Relaxed structures from a DFT study of an N dangling bond (backed by two Si) near the interface of SiO2 on Si3N4 (model 2)

They can include metastable forms and reference structures, such as a clean host or a free molecule. Learned potentials proposed many of the starting structures, and made any amorphous part.

A periodic cell (H33N162O144Si188, charge -1), relaxed in HSE06:
527
Lattice="11.3 11.3 0 -11.3 11.3 0 -0.2279 0.9257 25.4412" pbc="T T T"
O -1.45 2.137 0.098
O 3.102 3.387 0.133
O -0.803 9.263 0.103
Si -9.787 11.963 0.15
Si 1.512 11.962 0.146
O -1.448 13.445 0.081
O 3.105 14.688 0.134
O -0.812 20.567 0.118
H -5.004 16.323 0.387
H 6.294 16.31 0.385
H -8.875 9.172 0.691
H 2.431 9.174 0.692
N -4.075 5.163 0.752
O -0.634 6.538 0.831
N -4.073 16.474 0.753
O -0.629 17.844 0.825
N 2.082 5.811 0.867
H -3.686 8.983 0.942
H 7.611 8.99 0.936
Si -2.588 12.597 0.894
Si 8.707 12.589 0.906
N 2.086 17.111 0.868
O -8.392 12.233 0.972
O 2.908 12.233 0.968
H 2.605 6.626 1.166
N -4.34 8.273 1.222
N 6.963 8.278 1.228
N -10.976 11.459 1.246
N 0.321 11.456 1.236
H 2.615 17.922 1.166
Si 0.229 9.707 1.292
N -3.963 13.649 1.341
Si 0.227 21.01 1.298
N 7.335 13.639 1.352
N 1.83 9.1 1.502
Si -8.211 13.771 1.478
Si 3.089 13.768 1.478
N -1.722 15.528 1.548
N 1.827 20.402 1.504
N -1.724 4.222 1.56
Si -4.002 6.611 1.659
Si -3.997 17.917 1.664
Si -3.426 3.946 1.795
Si -3.423 15.252 1.791
H -5.644 11.742 1.891
H 5.656 11.733 1.909
N 1.568 2.99 2.221
Si 1.717 4.803 2.214
Si -1.121 5.734 2.179
N 1.569 14.291 2.218
Si 1.718 16.101 2.212
Si -1.12 17.037 2.17
Si -5.294 13.085 2.391
Si 6.004 13.078 2.402
N -5.464 6.646 2.512
N 5.846 6.652 2.524
Si -5.443 8.333 2.545
Si 5.86 8.339 2.549
N 9.213 12.142 2.508
N -2.083 12.155 2.491
N -6.815 14.028 2.481
N 4.484 14.025 2.486
N -2.584 6.495 2.744
N -2.574 17.803 2.747
N -0.512 9.776 2.812
Si -0.503 11.493 2.772
Si 10.8 11.496 2.777
N -0.504 21.075 2.83
N -6.998 8.897 2.931
N 4.304 8.899 2.93
N 0.361 5.54 3.044
Si -8.631 9.31 3.015
Si 2.668 9.312 3.018
N 0.357 16.84 3.037
H 5.348 6.013 3.107
H 5.342 17.306 3.099
H -1.165 20.434 3.234
H -1.116 9.118 3.273
H -8.603 11.673 3.28
H 2.661 11.68 3.29
N -3.828 4.249 3.484
N -3.816 15.557 3.483
N 2.756 4.874 3.572
N 2.747 16.176 3.578
N -8.487 10.847 3.838
N 2.824 10.853 3.831
Si 1.106 2.45 3.899
Si 1.095 13.737 3.896
Si -7.508 14.816 3.934
Si 3.782 14.814 3.935
Si -2.847 12.531 3.992
Si 8.454 12.532 4.008
N -4.515 13.038 3.957
N 6.787 13.033 3.972
N 0.272 0.943 4.116
N -4.848 8.916 4.1
N 6.456 8.925 4.106
N 0.271 12.233 4.11
Si -3.149 5.661 4.167
N 1.948 8.304 4.208
Si -3.139 16.967 4.171
N 1.945 19.584 4.192
H 1.028 8.683 4.435
H 0.993 19.905 4.354
Si 1.222 5.08 4.497
Si 1.202 16.365 4.488
Si -6.503 8.79 4.612
Si 4.794 8.796 4.611
N -8.634 13.699 4.598
N 2.655 13.703 4.596
Si -4.582 14.628 4.72
Si 6.701 14.629 4.723
N 0.346 3.636 4.909
N 0.332 14.927 4.9
N -2.122 2.441 5.054
N -2.47 11.258 5.146
N -2.146 13.74 5.052
N -6.245 15.053 5.061
N 5.044 15.054 5.064
N -1.752 5.449 5.187
N -4.296 6.414 5.216
N -7.062 7.205 5.193
N 4.243 7.214 5.195
N 8.844 11.265 5.187
N -1.737 16.752 5.197
N -4.284 17.721 5.225
Si -3.994 8.12 5.331
Si 7.306 8.126 5.337
Si 2.581 7.435 5.524
N -2.322 8.243 5.521
Si -7.96 11.132 5.47
Si 3.332 11.134 5.469
Si 2.579 18.713 5.502
N -2.31 19.539 5.525
Si -1.232 3.84 5.615
Si -1.24 15.121 5.622
N 1.789 5.904 5.81
Si 0.406 11.546 5.793
Si -10.885 11.57 5.781
N 1.745 17.21 5.803
N -7.052 9.776 5.872
N 4.246 9.781 5.87
N -0.104 9.883 5.899
N -0.106 21.203 5.927
Si 9.45 9.844 5.958
Si -1.842 9.85 5.952
Si -5.773 6.699 6.146
Si 5.527 6.707 6.149
N -7.024 12.397 6.219
N 4.266 12.406 6.215
Si 2.829 13.324 6.247
N -9.332 11.803 6.348
N 1.964 11.802 6.341
Si -2.11 12.535 6.286
Si 9.206 12.566 6.296
Si -8.454 13.326 6.251
N -3.952 15.109 6.268
N 7.343 15.092 6.268
Si -1.745 6.783 6.368
Si -1.744 18.076 6.373
N -5.062 8.219 6.703
N 6.243 8.225 6.712
Si -6.433 15.156 6.818
Si 4.857 15.152 6.822
N -0.537 1.158 6.924
N -0.541 12.486 6.884
N -0.289 7.167 7.1
N 2.043 8.031 7.073
N -0.295 18.507 7.149
N 2.052 19.322 7.062
Si 0.508 20.097 7.138
Si 0.478 8.817 7.212
Si -5.963 9.576 7.232
Si 5.319 9.576 7.235
N -8.106 14.772 7.16
N 3.182 14.771 7.158
Si 1.253 6.461 7.317
N -5.842 16.76 7.3
N 5.456 16.753 7.299
Si 1.252 17.75 7.323
N -1.143 3.803 7.42
Si -4.098 5.173 7.356
N -1.138 15.107 7.424
Si -4.097 16.484 7.357
N 8.789 10.039 7.526
N -2.413 10.111 7.536
N -5.134 11.048 7.502
N 6.131 11.06 7.502
N -2.73 6.167 7.639
N 8.199 12.74 7.647
N -3.098 12.759 7.646
N -2.722 17.477 7.65
Si -6.245 12.357 7.724
Si 5.023 12.364 7.728
Si -3.999 14.16 7.736
Si 7.294 14.15 7.74
N -5.668 13.947 7.823
N 5.624 13.946 7.83
Si -0.467 2.375 8.134
Si -3.564 11.164 8.14
Si 7.689 11.167 8.133
Si -0.48 13.652 8.13
H -1.608 9.89 8.188
H -2.194 20.671 8.216
N 1.13 2.651 8.623
Si 2.364 3.808 8.606
Si -2.031 4.845 8.571
N -0.009 9.505 8.597
N 1.12 13.935 8.625
Si 2.351 15.085 8.608
Si -2.03 16.133 8.569
N 0.103 20.808 8.607
H -0.137 21.788 8.574
N -3.598 4.144 8.749
N 1.819 5.484 8.667
N -6.669 9.361 8.739
N 4.633 9.356 8.748
N 1.81 16.773 8.664
N -3.602 15.456 8.75
H -7.152 8.477 8.936
H 4.158 8.467 8.959
N -7.019 12.096 9.287
N 4.266 12.095 9.293
H 7.709 11.006 9.559
H -3.577 11.056 9.57
N -0.925 1.905 9.827
N -0.942 13.217 9.829
N -1.216 5.246 10.022
Si -6.789 10.521 9.96
Si 4.498 10.518 9.965
N -1.215 16.544 10.019
N 3.692 18.568 10.046
Si 2.2 6.424 10.055
N 3.698 7.278 10.065
Si 0.019 8.851 10.088
N -8.081 14.72 10.13
N 3.215 14.718 10.129
Si 2.206 17.698 10.054
Si 0.735 2.167 10.233
Si 0.72 13.45 10.234
Si 0.023 20.119 10.157
H 4.57 6.833 10.311
H 4.573 18.132 10.277
N 1.361 7.845 10.435
N 1.36 19.129 10.412
Si -7.725 13.066 10.513
Si 3.562 13.061 10.52
N -1.538 8.118 10.644
H -4.238 8.41 10.617
H 7.068 8.413 10.597
N -1.541 19.412 10.605
N -9.346 12.443 10.789
N 1.948 12.447 10.808
N -8.214 10.066 10.928
N 3.094 10.075 10.95
Si -1.655 6.517 11.076
Si 2.881 8.403 11.116
Si -1.661 17.805 11.067
Si 2.895 19.696 11.099
N 0.232 21.473 11.149
N 0.72 3.52 11.249
N 0.249 10.148 11.183
N -5.537 10.711 11.161
N 5.764 10.714 11.158
N 7.862 12.865 11.238
N 0.716 14.817 11.243
N -3.446 12.871 11.256
Si -3.02 8.661 11.383
N 8.606 10.329 11.442
Si -1.787 13.278 11.376
Si 9.517 13.284 11.372
H -4.052 13.669 11.401
H 7.256 13.664 11.378
Si -3.028 19.958 11.386
Si 2.301 3.982 11.509
Si -0.593 4.505 11.505
N -2.693 10.334 11.452
Si 1.71 10.95 11.549
Si -9.58 10.956 11.542
Si 2.295 15.27 11.508
Si -0.595 15.799 11.504
N 2.262 5.625 11.582
O -3.233 6.297 11.626
N 2.259 16.918 11.582
O -3.239 17.617 11.613
Si -4.004 11.348 11.744
Si 7.292 11.35 11.739
Si -1.138 10.615 12.01
Si -1.15 21.928 12.013
N -6.884 12.907 12.103
N 4.416 12.909 12.106
N -1.767 3.494 12.19
N -1.768 14.795 12.193
N -0.575 17.331 12.341
O 4.652 5.373 12.418
N -0.57 6.022 12.351
N -0.846 12.273 12.412
N 10.451 12.274 12.416
O 4.654 16.67 12.413
Si -6.191 11.369 12.594
Si 5.105 11.369 12.593
N 3.255 7.873 12.701
N 3.251 19.167 12.683
Si 3.27 6.194 12.831
Si 3.274 17.486 12.828
O -4.247 15.243 12.944
O 7.053 15.231 12.947
O 2.689 3.392 12.953
O 2.689 14.695 12.956
N -3.136 8.251 13.11
N -3.124 19.549 13.104
Si -3.483 6.579 13.264
N -9.735 11.212 13.288
N 1.565 11.221 13.301
Si -3.484 17.877 13.262
H -7.687 8.515 13.363
H 3.621 8.516 13.383
N -4.664 11.4 13.391
N 6.641 11.399 13.385
Si -5.557 16.06 13.429
Si 5.747 16.056 13.427
Si -2.712 3.9 13.538
O -7.226 10.514 13.477
O 4.081 10.521 13.491
Si -7.369 13.843 13.489
Si 3.93 13.843 13.493
Si -2.713 15.198 13.538
N -0.999 10.15 13.668
N -0.986 21.439 13.653
Si -0.049 11.573 13.809
Si -0.044 22.87 13.807
O -4.917 6.177 13.949
O -4.916 17.483 13.949
N -2.419 5.496 14.127
Si -0.886 6.28 14.056
N -2.417 16.798 14.12
Si -0.885 17.58 14.052
O -6.342 14.877 14.231
O 4.955 14.881 14.232
Si -2.118 9.049 14.265
Si -8.394 11.284 14.304
Si 2.905 11.289 14.311
Si -2.111 20.349 14.265
O 2.896 5.765 14.354
O 2.896 17.073 14.352
O -7.842 12.787 14.609
O 3.461 12.792 14.617
O -1.205 7.753 14.722
O -2.534 14.115 14.738
O 8.774 14.111 14.734
O -1.202 19.053 14.722
O 0.329 17.001 14.944
O 0.325 5.702 14.955
Si -4.363 11.001 15.037
Si 6.939 11.003 15.033
O -3.127 9.924 15.246
O 8.183 9.93 15.237
O 0.068 0.885 15.269
O 0.06 12.201 15.269
Si 1.825 5.569 15.542
Si 1.826 16.867 15.54
O -5.683 10.326 15.719
O 5.628 10.32 15.719
O -8.41 10.549 15.736
O 2.897 10.555 15.745
O -4.14 12.391 15.884
O 7.161 12.392 15.879
O 1.888 4.078 16.176
Si -3.016 13.517 16.172
Si 8.287 13.517 16.167
O 1.887 15.376 16.171
Si -7.044 10.154 16.551
Si 4.264 10.156 16.552
O 2.189 6.67 16.674
O 2.186 17.967 16.674
Si -0.327 0.876 16.84
Si -0.329 12.18 16.839
O -7.255 8.607 16.934
O 4.051 8.61 16.939
O -1.865 12.663 16.945
O 9.435 12.653 16.937
O -3.481 14.815 17.061
O 7.825 14.812 17.06
Si 1.79 3.048 17.41
O -2.295 5.968 17.421
O -8.254 13.348 17.35
O 3.054 13.354 17.352
Si 1.794 14.347 17.409
O -2.298 17.27 17.42
O 0.488 2.104 17.471
O -0.637 8.089 17.542
O 0.048 10.717 17.478
O 0.494 13.401 17.476
O -0.64 19.39 17.544
O 0.051 22.015 17.482
Si 2.959 7.677 17.677
Si 2.958 18.973 17.677
Si -3.405 4.879 17.948
O -6.975 11.078 17.871
O 4.342 11.084 17.869
Si -3.408 16.181 17.949
O -4.896 5.55 18.071
O -4.897 16.855 18.073
Si 0.241 9.276 18.241
Si 0.241 20.574 18.245
Si -1.204 6.775 18.32
O 1.791 8.684 18.311
Si -1.206 18.076 18.322
O 1.79 19.978 18.313
Si -7.539 12.449 18.472
Si 3.771 12.452 18.47
O 3.942 18.071 18.649
O 3.94 6.774 18.651
O 1.777 3.875 18.791
O 0.079 5.879 18.772
O 1.78 15.182 18.785
O 0.078 17.181 18.773
O -6.338 13.357 19.054
O 4.971 13.359 19.056
Si -6.05 17.244 19.175
Si 5.253 17.241 19.175
O -2.824 4.551 19.418
O -2.822 15.854 19.417
Si 0.826 4.785 19.715
O -1.908 7.312 19.684
O -0.443 9.478 19.723
O -8.579 12.119 19.688
O 2.73 12.117 19.684
Si 0.827 16.085 19.713
O -1.909 18.612 19.687
O -0.442 20.776 19.727
O -6.612 15.864 19.818
O 4.69 15.864 19.821
O -2.53 13.415 20.112
O 8.771 13.414 20.12
O -0.383 3.869 20.335
Si -6.351 14.365 20.317
Si 4.952 14.365 20.321
O -0.381 15.166 20.33
Si -1.986 3.642 20.445
O -5.297 6.735 20.383
Si -1.984 14.94 20.44
O -5.302 18.038 20.384
Si -1.427 8.53 20.631
Si -1.427 19.829 20.635
O 1.873 5.438 20.767
O -4.865 11.763 20.788
O 6.438 11.762 20.794
O 1.873 16.738 20.767
Si -3.824 12.992 20.997
Si 7.477 12.992 21.005
O -4.877 14.252 20.994
O 6.424 14.251 21.003
O -2.769 9.194 21.258
Si -8.357 12.448 21.261
Si 2.945 12.446 21.258
O -7.563 13.888 21.314
O 3.738 13.886 21.314
O -2.769 20.492 21.264
O -0.518 7.972 21.848
O -2.415 4.014 21.947
O -7.32 11.35 21.872
O 3.981 11.348 21.873
O -2.412 15.313 21.943
O -0.517 19.273 21.852
Si -5.395 6.51 21.994
O 1.528 12.399 22.045
Si -5.398 17.809 21.994
Si 2.652 6.036 22.079
Si -5.732 11.329 22.127
Si 5.568 11.329 22.131
O -9.772 12.403 22.054
Si 2.654 17.338 22.077
O 4.277 6.256 22.211
O 2.098 7.548 22.179
O 4.279 17.56 22.207
O 2.099 18.851 22.174
O -5.195 9.863 22.402
O 6.105 9.863 22.408
O -3.139 12.625 22.425
O 8.161 12.625 22.434
Si -3.776 9.115 22.545
Si 7.523 9.112 22.55
O 1.117 9.923 22.578
O -4.673 16.506 22.586
O 6.626 16.508 22.594
O 1.117 21.227 22.575
O -4.426 7.629 22.708
Si 0.81 8.354 22.683
O -4.429 18.927 22.712
Si 0.814 19.656 22.682
Si -10.509 11.402 23.123
Si 0.793 11.401 23.119
Si -3.391 4.436 23.171
Si -3.389 15.737 23.164
O 2.135 5.053 23.253
O 2.142 16.355 23.253
O -0.818 11.545 23.365
O 10.481 11.542 23.374
O -5.424 12.247 23.448
O 5.874 12.246 23.454
O -2.914 9.825 23.749
O 8.385 9.821 23.755
Si -3.961 12.88 23.8
Si 7.335 12.88 23.807
O -4.061 14.475 23.937
O 7.236 14.475 23.945
O -2.415 5.188 24.214
O 0.571 7.973 24.217
O -2.416 16.496 24.205
O 0.582 19.282 24.219
Si -1.943 10.965 24.44
Si 9.353 10.963 24.446
O 1.037 2.837 24.565
Si 1.556 4.383 24.597
O -9.799 11.623 24.572
O 1.506 11.626 24.565
O 1.039 14.139 24.562
Si 1.56 15.684 24.596
N 0.142 5.261 25.08
N -3.05 12.208 25.112
N 8.245 12.205 25.12
N 0.145 16.566 25.073
Si -1.447 4.666 25.431
Si 0.416 6.94 25.419
Si -1.446 15.973 25.42
Si 0.423 18.244 25.416
